Relaxed point defects in NH5GaC5I3 (P-1)

Each is one defect in a periodic cell, named by the atoms that it adds and removes. Nearby atoms may have rearranged, and its site needn't be the most stable one. Unless it was free, the lattice is the bulk crystal's, which may come from another functional.

Zn in place of one Ga atom (C30Ga5H30I18N6Zn, charge -1), loosely relaxed in r2SCAN+rVV10:
90
Lattice="-1.5139 -6.2126 9.2788 8.9577 2.0798 9.3372 -11.0262 8.1922 0.0936" pbc="T T T"
H -5.327 3.276 1.461
C -4.437 3.042 2.036
I -6.847 5.905 2.003
C -4.036 1.737 2.246
N -3.756 4.087 2.548
C -2.893 1.507 3.003
H -2.544 0.493 3.172
C -2.65 3.868 3.284
C -2.193 2.586 3.528
H -2.132 4.746 3.653
I 0.427 -0.75 3.81
H -9.437 4.684 3.905
H -1.286 2.451 4.108
H -3.968 -0.333 5.188
H -7.845 7.845 5.171
I -5.803 2.747 5.611
I 1.336 2.727 5.564
H -6.981 5.545 5.593
C -3.101 -0.5 5.82
C -6.987 7.698 5.817
C -2.667 -1.793 6.038
C -6.525 6.418 6.049
H 4.311 1.587 6.195
C 4.675 0.575 6.341
H -2.754 1.572 6.29
C -2.425 0.548 6.436
N -1.613 -2.056 6.835
N -5.478 6.189 6.861
Ga -1.081 -3.934 7.301
C -1.34 0.274 7.258
C -5.26 8.527 7.259
C -0.961 -1.043 7.441
Ga -4.928 4.332 7.376
Ga 2.22 4.292 7.355
I -9.576 4.241 7.474
I -2.403 4.359 7.471
C -4.851 7.223 7.456
H -8.121 0.999 7.726
H 6.286 1.141 7.673
H -0.789 1.056 7.768
H -0.116 -1.304 8.072
H -4.007 6.98 8.092
I -4.83 0.048 9.049
I 2.438 0.114 9.06
I -1.41 8.255 9.191
I -2.178 -4.274 9.538
I -6.015 4.043 9.636
I 1.112 4.06 9.609
H 0.377 -2.809 10.666
H -3.424 5.301 10.72
H -9.964 2.999 11.013
H -2.641 2.953 11.026
I 5.976 -0.22 11.212
H 4.343 3.002 11.16
C 1.23 -3.088 11.278
Ga -5.831 -0.258 11.333
I -1.251 -0.183 11.299
C 1.612 -4.409 11.43
Zn 1.339 -0.142 11.379
C -2.574 5.067 11.354
Ga -2.538 7.96 11.445
C -2.139 3.768 11.536
N 1.875 -2.076 11.88
N -1.965 6.106 11.96
C -8.314 3.499 12.324
H -7.974 2.476 12.447
C -1.041 3.54 12.359
H -0.655 2.533 12.486
C 2.929 -2.354 12.661
C -0.915 5.889 12.772
C 3.38 -3.648 12.856
C -0.428 4.614 12.991
H 3.409 -1.499 13.13
I -4.972 1.283 13.127
I 2.308 1.393 13.221
H 4.246 -3.827 13.484
H 0.431 4.475 13.638
H -2.171 1.589 14.35
H -1.283 -0.698 14.75
H 5.805 -0.569 14.917
I -4.052 4.821 14.902
C -1.339 1.447 15.031
C -0.862 0.168 15.249
H -1.111 3.524 15.548
C -0.742 2.513 15.69
N 0.157 -0.06 16.096
C 0.333 2.274 16.538
C 0.754 0.972 16.722
I 3.229 -1.89 16.784
H 1.587 0.73 17.375

Zn in place of one Ga atom (C30Ga5H30I18N6Zn, charge +1), relaxed in r2SCAN+rVV10:
90
Lattice="-1.5139 -6.2126 9.2788 8.9577 2.0798 9.3372 -11.0262 8.1922 0.0936" pbc="T T T"
H -5.411 3.36 1.731
I -6.916 5.909 2.016
C -4.473 3.166 2.241
C -4.041 1.887 2.524
N -3.761 4.246 2.611
C -2.829 1.712 3.177
C -2.599 4.089 3.27
H -2.454 0.716 3.388
C -2.102 2.831 3.56
I 0.268 -0.66 3.692
H -9.605 4.797 3.918
H -1.156 2.741 4.081
H -7.87 7.743 5.085
H -4.068 -0.366 5.183
I 1.455 2.677 5.336
H -7.004 5.445 5.538
I -5.874 2.659 5.64
C -7.005 7.605 5.727
C -3.17 -0.509 5.775
C -2.705 -1.789 6
C -6.538 6.325 5.97
H 4.318 1.5 6.051
C 4.674 0.489 6.218
H -2.841 1.579 6.184
C -2.486 0.565 6.332
N -1.607 -2.017 6.745
N -5.475 6.108 6.764
C -1.351 0.325 7.095
C -5.239 8.451 7.112
Ga 2.387 4.119 7.161
Ga -1.08 -3.888 7.253
C -0.938 -0.981 7.285
Ga -4.935 4.261 7.336
C -4.829 7.15 7.322
I -9.578 4.268 7.447
I -2.377 4.305 7.384
H 6.335 1.075 7.48
H -0.799 1.135 7.559
H -0.063 -1.229 7.878
H -3.968 6.911 7.938
H -8.157 0.765 7.961
I -4.881 0.052 8.997
I -1.672 8.385 9.042
I 1.403 2.917 9.382
I -2.219 -4.146 9.494
I -5.965 4.055 9.621
I 3.591 1.092 9.872
H -3.341 5.348 10.488
H 0.419 -2.752 10.588
H -9.878 3.057 10.779
I -1.161 -0.044 10.95
H -2.562 3.026 10.884
C 1.271 -3.058 11.19
C -2.546 5.139 11.196
C 1.676 -4.38 11.259
I 5.797 -0.446 11.333
Ga -5.876 -0.146 11.298
Ga -2.576 8.038 11.33
C -2.103 3.849 11.422
H 4.303 3.122 11.582
N 1.887 -2.086 11.888
N -2.013 6.191 11.851
Zn 1.059 -0.284 12.022
H -7.92 2.465 12.227
C -8.263 3.492 12.156
C -1.072 3.643 12.333
H -0.695 2.64 12.516
C 2.94 -2.399 12.667
C -1.026 5.996 12.747
C 3.412 -3.693 12.767
H -3.589 -1.215 12.825
I -4.965 1.465 13.024
C -0.527 4.732 13.004
H 3.381 -1.578 13.227
H -6.752 4.287 13.485
I 2.15 1.291 13.606
H 0.276 4.616 13.724
H -2.222 1.416 14.562
H 5.755 -0.585 14.93
I -4.057 4.864 14.857
H -1.384 -0.886 14.971
C -1.396 1.258 15.247
C -0.947 -0.029 15.473
H -1.096 3.337 15.731
C -0.769 2.315 15.899
N 0.072 -0.28 16.323
I 3.327 -1.912 16.799
C 0.279 2.052 16.773
C 0.678 0.742 16.965
H 1.513 0.492 17.611

W in place of one I atom (C30Ga6H30I17N6W, charge -1), relaxed in r2SCAN+rVV10:
90
Lattice="-1.5139 -6.2126 9.2788 8.9577 2.0798 9.3372 -11.0262 8.1922 0.0936" pbc="T T T"
H -5.21 3.428 1.347
I -6.766 6.139 1.936
C -4.35 3.181 1.962
C -3.921 1.878 2.122
N -3.726 4.211 2.571
C -2.807 1.636 2.92
H -2.433 0.624 3.04
C -2.659 3.979 3.358
C -2.173 2.698 3.549
I 0.498 -0.656 3.616
H -9.556 4.726 3.745
H -2.201 4.845 3.821
H -1.301 2.553 4.178
H -3.685 -0.654 4.811
I -6.017 1.372 4.948
H -7.904 7.677 5.087
H -7.139 5.317 5.298
C -2.909 -0.766 5.559
C -7.075 7.434 5.741
I 1.389 2.589 5.771
C -2.439 -2.029 5.856
C -6.656 6.118 5.85
H -2.736 1.331 6.038
C -2.377 0.325 6.232
H 4.285 1.255 6.331
C 4.606 0.219 6.384
N -5.64 5.761 6.65
N -1.482 -2.219 6.779
Ga -5.225 3.698 7.019
C -1.381 0.125 7.182
I -2.575 3.973 7.192
Ga -0.927 -4.066 7.344
C -4.991 6.71 7.348
C -5.35 8.044 7.284
C -0.955 -1.165 7.434
Ga 2.336 4.315 7.373
I -9.429 4.196 7.545
H -0.951 0.951 7.737
H -4.799 8.775 7.866
H -8.246 0.964 7.979
H -4.164 6.372 7.965
H -0.19 -1.379 8.175
I -4.654 -0.01 9.026
I -1.506 8.253 8.981
I -6.054 3.823 9.533
I 1.039 4.501 9.53
I -1.987 -4.226 9.625
I 2.424 0.711 10.047
H -3.568 5.493 10.507
H -2.86 3.122 10.75
H 1.289 -4.725 10.944
H 0.415 -2.395 11.014
H 4.506 3.154 10.958
I 5.933 -0.042 11.14
C -2.732 5.219 11.143
Ga -5.743 -0.123 11.305
I -1.251 -0.145 11.342
C -2.335 3.904 11.289
Ga -2.568 8.102 11.257
C 1.764 -3.986 11.581
C 1.272 -2.693 11.609
N -2.095 6.222 11.779
C -1.25 3.624 12.11
H -0.895 2.604 12.213
C 2.869 -4.302 12.362
N 1.819 -1.737 12.381
Ga 1.2 0.278 12.379
H -7.742 2.887 12.444
C -1.061 5.954 12.594
C -0.617 4.661 12.783
C 2.884 -2.043 13.139
I -4.883 1.396 13.135
C 3.439 -3.312 13.153
H 0.227 4.472 13.437
H 3.284 -1.238 13.749
H 4.302 -3.512 13.778
H -1.792 1.628 14.033
H -0.839 -0.664 14.384
H 6.142 -0.838 14.697
W 1.167 1.597 14.69
C -1.052 1.472 14.809
C -0.542 0.172 15.004
I -3.928 4.638 15.013
H -0.954 3.546 15.482
C -0.583 2.54 15.633
N 0.488 -0.076 15.915
C 0.927 0.987 16.747
C 0.298 2.247 16.705
I 3.339 -2.08 16.945
H 1.693 0.734 17.469

Be in place of one Ga atom (BeC30Ga5H30I18N6, charge -1), relaxed in r2SCAN+rVV10:
90
Lattice="-1.5139 -6.2126 9.2788 8.9577 2.0798 9.3372 -11.0262 8.1922 0.0936" pbc="T T T"
H -5.314 3.295 1.423
C -4.439 3.035 2.012
I -6.812 5.942 1.987
C -4.063 1.719 2.205
N -3.747 4.057 2.554
C -2.938 1.457 2.979
H -2.609 0.434 3.134
C -2.657 3.808 3.302
C -2.227 2.514 3.533
H -2.131 4.671 3.699
I 0.445 -0.789 3.808
H -9.369 4.624 3.814
H -1.337 2.351 4.13
H -3.983 -0.357 5.162
H -7.904 7.862 5.251
I 1.332 2.758 5.538
I -5.822 2.748 5.577
H -7.036 5.555 5.632
C -3.116 -0.514 5.797
C -7.035 7.706 5.879
C -2.671 -1.803 6.02
C -6.569 6.422 6.089
H -2.789 1.564 6.264
H 4.277 1.59 6.272
C -2.453 0.542 6.412
C 4.639 0.575 6.403
N -1.622 -2.051 6.827
N -5.507 6.184 6.879
C -1.369 0.279 7.242
Ga -1.067 -3.921 7.299
Ga 2.23 4.317 7.321
C -5.281 8.519 7.298
C -0.98 -1.034 7.435
Ga -4.944 4.321 7.366
I -2.413 4.354 7.448
I -9.567 4.271 7.468
C -4.869 7.212 7.472
H -8.025 1.023 7.699
H 6.277 1.126 7.709
H -0.829 1.067 7.755
H -0.14 -1.283 8.078
H -4.011 6.961 8.088
I -4.721 0.03 9.093
I -1.389 8.247 9.182
I 2.369 0.012 9.252
I -2.166 -4.27 9.545
I -6.028 3.996 9.624
I 1.132 4.048 9.571
H 0.423 -2.746 10.605
H -3.458 5.281 10.729
H -2.694 2.925 11.001
H -9.926 3.074 11
H 4.31 3.002 11.094
C 1.256 -3.015 11.245
I 5.99 -0.254 11.193
Ga -5.785 -0.279 11.349
C -2.592 5.035 11.335
C 1.638 -4.331 11.424
Be 1.411 -0.37 11.443
I -1.033 -0.27 11.375
Ga -2.521 7.932 11.43
C -2.165 3.731 11.499
N 1.883 -1.989 11.855
N -1.952 6.066 11.922
C -1.044 3.485 12.284
C -8.312 3.579 12.35
H -0.665 2.473 12.393
H -7.975 2.557 12.494
C 2.919 -2.265 12.668
C -0.878 5.834 12.699
C 3.362 -3.559 12.886
C -0.4 4.553 12.897
H 3.385 -1.409 13.144
I 2.261 1.244 13.07
I -4.934 1.259 13.176
H 4.21 -3.727 13.54
H 0.481 4.401 13.511
H -2.136 1.659 14.369
H -1.283 -0.641 14.763
H 5.811 -0.583 14.898
I -4.033 4.818 14.9
C -1.298 1.504 15.039
C -0.84 0.218 15.255
H -1.024 3.579 15.543
C -0.671 2.562 15.683
N 0.19 -0.025 16.085
C 0.409 2.306 16.519
I 3.249 -1.881 16.749
C 0.814 0.998 16.699
H 1.652 0.744 17.34

Be in place of one Ga atom (BeC30Ga5H30I18N6, charge +1), relaxed in r2SCAN+rVV10:
90
Lattice="-1.5139 -6.2126 9.2788 8.9577 2.0798 9.3372 -11.0262 8.1922 0.0936" pbc="T T T"
H -5.465 3.432 1.796
I -6.899 6.028 1.974
C -4.512 3.232 2.276
C -4.085 1.949 2.545
N -3.778 4.304 2.62
C -2.851 1.765 3.153
C -2.595 4.136 3.239
H -2.476 0.765 3.348
C -2.099 2.875 3.513
I 0.263 -0.668 3.673
H -9.604 4.791 3.929
H -1.135 2.779 3.999
H -7.857 7.716 5.021
H -4.084 -0.417 5.115
I 1.422 2.609 5.396
H -7.017 5.412 5.482
I -5.935 2.587 5.648
C -3.196 -0.543 5.726
C -6.998 7.572 5.667
C -6.543 6.287 5.915
C -2.714 -1.815 5.967
H 4.343 1.466 5.988
H -2.908 1.552 6.132
C 4.688 0.451 6.159
C -2.542 0.543 6.294
N -1.631 -2.022 6.739
N -5.486 6.063 6.715
C -1.424 0.324 7.089
C -5.23 8.405 7.058
Ga 2.411 4.078 7.181
Ga -1.078 -3.883 7.26
C -0.995 -0.974 7.295
Ga -4.956 4.213 7.296
I -2.4 4.264 7.327
C -4.834 7.101 7.273
I -9.573 4.306 7.467
H -4.678 9.218 7.52
H -0.899 1.146 7.563
H -0.134 -1.205 7.914
H -8.079 0.735 7.919
H -3.977 6.858 7.892
I -4.812 0.048 9.008
I -1.684 8.377 9.005
I 1.524 2.911 9.427
I -2.202 -4.142 9.503
I -5.962 4.035 9.601
I 3.739 1.084 9.902
H -3.245 5.33 10.419
H 0.309 -2.649 10.677
H -2.47 3.008 10.837
H -9.896 3.2 10.773
I -0.961 -0.073 11.099
C -2.473 5.122 11.152
C 1.644 -4.24 11.269
C 1.183 -2.938 11.251
I 5.835 -0.543 11.323
Ga -5.86 -0.084 11.289
Ga -2.547 8.019 11.308
C -2.032 3.834 11.39
H 4.239 3.191 11.623
N -1.966 6.177 11.824
N 1.773 -1.957 11.974
Be 1.063 -0.448 12.103
C -8.268 3.641 12.132
H -7.887 2.625 12.166
C -1.029 3.63 12.333
H -0.654 2.629 12.525
C 2.865 -2.264 12.713
C -1.004 5.986 12.748
C 3.385 -3.541 12.76
H -3.564 -1.173 12.774
I -4.939 1.53 13.008
C -0.51 4.723 13.017
H 3.295 -1.45 13.287
H 4.268 -3.739 13.359
I 2.024 1.138 13.467
H 0.271 4.61 13.761
H -2.218 1.376 14.613
H 5.775 -0.621 14.887
I -4.022 4.847 14.866
H -1.38 -0.929 15.028
C -1.378 1.22 15.282
C -0.932 -0.068 15.512
H -1.054 3.304 15.733
C -0.73 2.281 15.905
N 0.105 -0.316 16.339
I 3.367 -1.931 16.717
C 0.34 2.019 16.754
C 0.732 0.71 16.953
H 1.58 0.459 17.583

S in place of one I atom (C30Ga6H30I17N6S, charge -1), loosely relaxed in r2SCAN+rVV10:
90
Lattice="-1.5139 -6.2126 9.2788 8.9577 2.0798 9.3372 -11.0262 8.1922 0.0936" pbc="T T T"
H -5.484 3.284 1.561
I -6.835 6.013 1.935
C -4.577 3.011 2.091
C -4.228 1.688 2.295
N -3.82 4.027 2.552
C -3.055 1.414 2.986
H -2.75 0.386 3.151
C -2.687 3.764 3.23
C -2.277 2.464 3.461
H -2.112 4.62 3.569
I 0.428 -0.76 3.743
H -9.333 4.71 3.78
H -1.351 2.288 3.998
H -4.135 -0.541 5.093
H -7.882 7.789 5.209
I 1.326 2.738 5.513
I -5.834 2.667 5.593
H -7.006 5.485 5.594
C -3.25 -0.645 5.719
C -7.02 7.636 5.848
C -2.751 -1.909 5.972
H -2.984 1.454 6.122
C -6.55 6.354 6.059
C -2.609 0.45 6.293
H 4.272 1.518 6.258
C 4.64 0.506 6.386
N -1.679 -2.099 6.765
N -5.499 6.118 6.864
C -1.501 0.249 7.108
Ga -1.072 -3.938 7.283
C -1.062 -1.042 7.332
Ga 2.243 4.313 7.298
C -5.285 8.451 7.291
Ga -4.946 4.253 7.363
I -2.42 4.284 7.443
I -9.573 4.31 7.462
C -4.871 7.145 7.466
H -7.92 1.003 7.613
H -0.984 1.074 7.586
H 6.264 1.059 7.709
H -0.206 -1.249 7.968
H -4.019 6.896 8.091
I -4.691 -0.01 9.1
I -1.414 8.244 9.134
I 2.38 0.135 9.16
I 1.072 4.1 9.529
I -2.138 -4.241 9.573
I -6.009 3.97 9.633
H 0.586 -2.592 10.597
H -3.407 5.216 10.773
H -9.78 3.209 10.963
H -2.572 2.891 11.1
I 5.987 -0.309 11.219
C 1.379 -2.887 11.277
Ga -5.809 -0.292 11.344
I -1.093 -0.169 11.316
H 4.075 2.975 11.284
C 1.752 -4.209 11.438
C -2.526 5.012 11.373
Ga -2.515 7.917 11.403
Ga 1.508 0.102 11.631
C -2.06 3.725 11.568
N -1.908 6.077 11.923
N 1.973 -1.894 11.96
C -0.922 3.533 12.344
C -8.237 3.683 12.408
H -0.497 2.543 12.485
H -7.904 2.657 12.531
C -0.82 5.896 12.695
C 2.959 -2.179 12.825
C -0.302 4.635 12.92
C 3.401 -3.478 13.016
S 2.289 1.367 13.14
I -4.927 1.21 13.182
H 3.373 -1.322 13.353
H 0.59 4.52 13.524
H 4.216 -3.669 13.706
H -2.122 1.663 14.379
H -1.279 -0.645 14.758
H 5.757 -0.72 14.883
I -3.988 4.738 14.934
C -1.263 1.501 15.021
C -0.807 0.213 15.224
H -0.965 3.572 15.523
C -0.611 2.554 15.65
N 0.246 -0.037 16.022
C 0.494 2.291 16.448
C 0.899 0.981 16.611
I 3.237 -1.966 16.824
H 1.757 0.721 17.223

S in place of one I atom (C30Ga6H30I17N6S, atomic moments summing to 0.6 μB), loosely relaxed in r2SCAN+rVV10:
90
Lattice="-1.5139 -6.2126 9.2788 8.9577 2.0798 9.3372 -11.0262 8.1922 0.0936" pbc="T T T"
H -5.137 3.46 1.182
C -4.313 3.188 1.833
I -6.762 5.98 2.014
C -3.985 1.864 2.064
N -3.649 4.205 2.414
C -2.936 1.585 2.931
H -2.647 0.556 3.125
C -2.632 3.935 3.254
C -2.246 2.634 3.526
H -2.137 4.788 3.704
I 0.431 -0.768 3.805
H -9.372 4.624 3.769
H -1.415 2.459 4.201
H -4.108 -0.438 5.235
H -7.811 7.782 5.249
I -5.782 2.751 5.374
I 1.362 2.832 5.562
H -7.021 5.46 5.657
C -3.216 -0.574 5.836
C -6.964 7.608 5.905
C -2.721 -1.848 6.036
C -6.544 6.311 6.131
H -2.948 1.51 6.299
H 4.419 1.488 6.275
C -2.569 0.502 6.43
C 4.735 0.461 6.432
N -1.63 -2.066 6.793
N -5.506 6.046 6.947
C -1.433 0.274 7.194
Ga -1.056 -3.926 7.287
Ga -4.899 4.167 7.277
C -0.992 -1.025 7.36
Ga 2.269 4.364 7.368
C -5.219 8.375 7.366
I -9.553 4.325 7.478
I -2.375 4.274 7.452
C -4.854 7.057 7.556
H -7.87 1.081 7.701
H -0.893 1.085 7.671
H 6.359 0.968 7.778
H -0.109 -1.258 7.948
H -4.015 6.786 8.189
I 2.434 0.075 9.07
I -1.429 8.256 9.174
S -4.822 0.406 9.3
I -2.131 -4.243 9.54
I -5.928 3.45 9.521
I 1.172 4.072 9.618
H 0.38 -2.886 10.645
H -3.523 5.322 10.741
H 4.409 3.158 10.91
H -2.823 2.95 11.046
H -9.902 2.954 11.066
I -1.209 -0.234 11.173
I 5.964 -0.24 11.238
C 1.243 -3.123 11.26
Ga 1.325 -0.23 11.311
Ga -5.714 -0.114 11.252
C -2.657 5.061 11.342
Ga -2.501 7.966 11.424
C 1.661 -4.426 11.452
C -2.265 3.749 11.524
N 1.883 -2.087 11.834
N -1.987 6.084 11.907
C -1.151 3.489 12.312
C -8.256 3.533 12.35
H -7.896 2.519 12.503
H -0.812 2.469 12.458
C 2.951 -2.306 12.62
C -0.912 5.84 12.677
C 3.421 -3.585 12.849
C -0.47 4.549 12.897
H 3.417 -1.43 13.06
I 2.215 1.339 13.101
I -4.927 1.271 13.256
H 4.294 -3.725 13.478
H 0.41 4.386 13.51
H -2.161 1.74 14.572
H 5.773 -0.645 14.933
I -4 4.779 14.922
H -1.325 -0.575 14.96
C -1.278 1.577 15.182
C -0.83 0.287 15.395
H -0.935 3.652 15.635
C -0.592 2.632 15.773
N 0.248 0.036 16.161
C 0.525 2.369 16.555
I 3.286 -1.871 16.722
C 0.92 1.056 16.732
H 1.789 0.802 17.333

S in place of one I atom (C30Ga6H30I17N6S, charge +1), loosely relaxed in r2SCAN+rVV10:
90
Lattice="-1.5139 -6.2126 9.2788 8.9577 2.0798 9.3372 -11.0262 8.1922 0.0936" pbc="T T T"
H -5.309 3.259 1.672
I -6.829 5.828 2.014
C -4.407 3.016 2.222
C -3.979 1.717 2.413
N -3.731 4.071 2.71
C -2.817 1.501 3.142
H -2.437 0.495 3.287
C -2.621 3.867 3.44
C -2.144 2.592 3.676
H -9.328 4.648 3.837
H -2.129 4.754 3.825
I 0.514 -0.781 3.916
H -1.245 2.462 4.266
H -4.029 -0.366 5.135
H -7.737 7.945 5.3
I 1.358 2.755 5.364
I -5.824 2.758 5.623
H -6.957 5.616 5.695
C -3.168 -0.533 5.773
C -6.869 7.767 5.925
C -2.717 -1.822 5.98
C -6.45 6.466 6.139
H -2.863 1.538 6.271
H 4.541 1.642 6.282
C -2.511 0.519 6.401
C 4.859 0.615 6.43
N -1.661 -2.071 6.775
N -5.384 6.192 6.913
Ga 2.068 4.45 6.984
C -1.412 0.256 7.208
Ga -1.157 -3.952 7.259
C -5.069 8.52 7.324
C -1.013 -1.057 7.376
Ga -4.877 4.304 7.388
I -2.321 4.32 7.411
C -4.706 7.197 7.499
I -9.654 4.262 7.58
H -0.876 1.047 7.721
H 6.533 1.105 7.721
H -8.111 1.036 7.771
H -0.16 -1.32 7.994
H -3.852 6.92 8.109
S 3.546 4.126 8.56
I -4.807 -0.157 9.066
I 2.478 0.097 9.076
I -1.341 8.372 9.221
I -2.454 -4.281 9.405
I -5.908 3.96 9.655
I 1.362 3.975 9.71
H 0.313 -2.976 10.613
H -3.39 5.413 10.656
H -2.645 3.048 10.837
H -10.025 2.844 11.019
C 1.193 -3.236 11.193
I -1.176 -0.304 11.18
I 6.043 -0.17 11.246
Ga 1.352 -0.336 11.29
H 4.418 2.968 11.332
C -2.525 5.142 11.253
C 1.58 -4.551 11.382
Ga -5.809 -0.306 11.374
C -2.103 3.829 11.361
Ga -2.454 8.029 11.467
N 1.888 -2.216 11.731
N -1.894 6.144 11.894
C -0.99 3.55 12.149
H -0.633 2.529 12.248
C -8.322 3.373 12.246
H -7.992 2.351 12.401
C 2.991 -2.467 12.463
C 3.423 -3.759 12.694
C -0.828 5.881 12.672
H 3.52 -1.602 12.85
C -0.347 4.592 12.813
I -4.911 1.32 13.089
I 2.22 1.121 13.202
H -6.704 4.266 13.37
H 0.524 4.417 13.437
H -2.233 1.917 14.325
H -1.509 -0.444 14.658
H 5.772 -0.603 14.849
I -4.025 4.824 14.794
C -1.41 1.691 14.996
C -1.03 0.378 15.181
H -1.024 3.733 15.558
C -0.735 2.694 15.683
N -0.027 0.065 16.03
C 0.302 2.362 16.549
C 0.63 1.032 16.711
H 1.423 0.706 17.38

Sb in place of one C atom (C29Ga6H30I18N6Sb, charge -1), loosely relaxed in r2SCAN+rVV10:
90
Lattice="-1.5139 -6.2126 9.2788 8.9577 2.0798 9.3372 -11.0262 8.1922 0.0936" pbc="T T T"
H -5.203 3.128 1.382
I -6.798 5.603 1.938
C -4.327 2.894 1.978
C -3.92 1.59 2.185
N -3.668 3.936 2.519
C -2.8 1.363 2.973
H -2.445 0.352 3.139
C -2.582 3.721 3.284
C -2.124 2.442 3.53
H -2.093 4.6 3.69
I 0.422 -0.74 3.806
H -9.413 4.732 3.821
H -1.237 2.303 4.139
H -4.037 -0.437 5.1
I -5.727 2.815 5.475
I 1.33 2.755 5.597
C -3.164 -0.587 5.729
H 2.99 -0.368 5.798
C -2.699 -1.871 5.942
H -7.069 5.532 6.012
H -2.87 1.494 6.195
C -2.514 0.479 6.339
C -7.051 7.671 6.314
C -6.532 6.397 6.386
H 4.356 1.558 6.63
N -1.635 -2.104 6.732
C 4.734 0.543 6.701
N -5.321 6.163 6.928
C -1.411 0.233 7.147
Ga -1.088 -3.976 7.231
C -1.001 -1.075 7.328
Ga -4.78 4.278 7.325
I -2.249 4.25 7.394
Ga 2.204 4.319 7.368
C -4.594 7.181 7.417
C -5.049 8.487 7.358
I -9.588 4.258 7.457
H -0.876 1.034 7.646
H -8.041 1.037 7.693
H -4.433 9.285 7.759
H -3.633 6.927 7.854
H -0.147 -1.321 7.952
I -4.746 -0.04 9.063
I 2.345 0.187 9.158
I -1.339 8.347 9.204
I -2.279 -4.237 9.43
I -5.918 3.899 9.523
I 1.087 4.058 9.623
H 0.485 -4.856 10.676
H 0.185 -2.531 10.654
H -3.471 5.368 10.71
H -2.74 3.013 11.049
H 4.487 2.857 11.062
I 5.972 -0.248 11.165
I -1.285 -0.001 11.198
C 1.172 -4.267 11.276
C 0.994 -2.936 11.266
Ga -5.798 -0.42 11.333
H -7.274 2.622 11.315
C -2.616 5.127 11.334
Ga 1.256 -0.175 11.424
Ga -2.529 8.035 11.429
C -2.207 3.823 11.535
N -1.976 6.162 11.911
N 1.675 -1.948 11.959
C -1.107 3.587 12.35
H -0.749 2.574 12.501
Sb -8.44 2.928 12.572
C -0.921 5.938 12.714
C 2.766 -2.197 12.767
C -0.457 4.658 12.948
C 3.337 -3.373 13.09
I 2.161 1.52 13.134
H 3.171 -1.281 13.202
I -4.918 1.097 13.173
H 0.411 4.513 13.583
H 4.164 -3.329 13.792
H -2.181 1.651 14.41
H -1.325 -0.651 14.823
H 5.791 -0.659 14.826
I -4.016 4.753 14.85
C -1.332 1.5 15.067
C -0.873 0.216 15.293
H -1.05 3.58 15.544
C -0.697 2.565 15.694
N 0.165 -0.02 16.116
C 0.389 2.315 16.524
C 0.793 1.008 16.717
I 3.214 -1.841 16.852
H 1.633 0.758 17.357

Sb in place of one C atom (C29Ga6H30I18N6Sb, atomic moments summing to 0.5 μB), relaxed in r2SCAN+rVV10:
90
Lattice="-1.5139 -6.2126 9.2788 8.9577 2.0798 9.3372 -11.0262 8.1922 0.0936" pbc="T T T"
H -5.183 3.239 1.343
C -4.337 2.952 1.96
C -3.975 1.628 2.122
I -6.749 5.793 2.164
N -3.665 3.947 2.57
H 1.924 0.756 2.65
C -2.888 1.328 2.934
H -2.574 0.298 3.069
C -2.611 3.664 3.358
C -2.197 2.361 3.556
H -2.112 4.508 3.824
H -9.426 4.595 3.815
I 0.235 -0.954 4.005
H -1.336 2.167 4.187
H -7.814 7.91 5.141
H -4.112 -0.3 5.192
I -5.804 2.808 5.502
I 1.359 2.873 5.467
H -6.969 5.598 5.553
C -3.246 -0.458 5.826
C -6.965 7.749 5.798
C -6.512 6.463 6.023
C -2.797 -1.746 6.05
H 4.361 1.634 6.177
C 4.706 0.616 6.331
H -2.919 1.624 6.265
C -2.579 0.605 6.423
N -1.736 -1.985 6.843
N -5.468 6.221 6.836
Ga -1.095 -3.842 7.242
C -1.479 0.352 7.233
I -9.587 4.521 7.228
Ga -4.907 4.354 7.301
Ga 2.222 4.374 7.323
C -5.239 8.553 7.258
C -1.087 -0.959 7.426
I -2.383 4.378 7.421
C -4.838 7.244 7.444
H -0.931 1.152 7.72
H 6.314 1.159 7.677
H -7.96 1.072 7.814
H -0.229 -1.21 8.042
H -3.994 6.989 8.078
I 2.419 0.203 9.017
I -4.742 0.032 9.163
I -1.379 8.288 9.296
I -2.037 -4.229 9.555
I -5.977 4.002 9.56
I 1.107 4.085 9.572
H 0.463 -2.559 10.297
H -3.502 5.233 10.727
C 1.247 -2.966 10.936
H 4.421 2.934 10.948
Sb -9.376 3.112 10.876
H -2.746 2.88 11.025
I 5.92 -0.344 11.175
I -1.173 -0.201 11.206
Ga 1.366 -0.163 11.285
C -2.638 4.992 11.338
Ga -5.721 -0.377 11.448
C -2.215 3.689 11.517
Ga -2.586 7.891 11.477
N 1.886 -2.072 11.666
N -2.004 6.025 11.924
C -1.104 3.452 12.318
C -7.887 3.397 12.381
C 2.891 -2.331 12.545
H -0.739 2.441 12.461
H -7.31 2.531 12.694
C -0.931 5.802 12.703
C 3.469 -3.583 12.821
C -0.455 4.523 12.919
H 3.261 -1.458 13.073
I 2.235 1.35 13.131
I -4.76 1.082 13.277
H 0.421 4.379 13.544
H 4.276 -3.538 13.554
H -2.158 1.81 14.533
H -1.332 -0.519 14.862
H 5.689 -0.531 14.933
I -4.06 4.852 14.909
C -1.299 1.625 15.169
C -0.857 0.327 15.35
H -0.978 3.687 15.698
C -0.639 2.662 15.816
N 0.192 0.052 16.145
C 0.453 2.373 16.627
I 3.241 -1.85 16.739
C 0.839 1.054 16.773
H 1.683 0.773 17.396
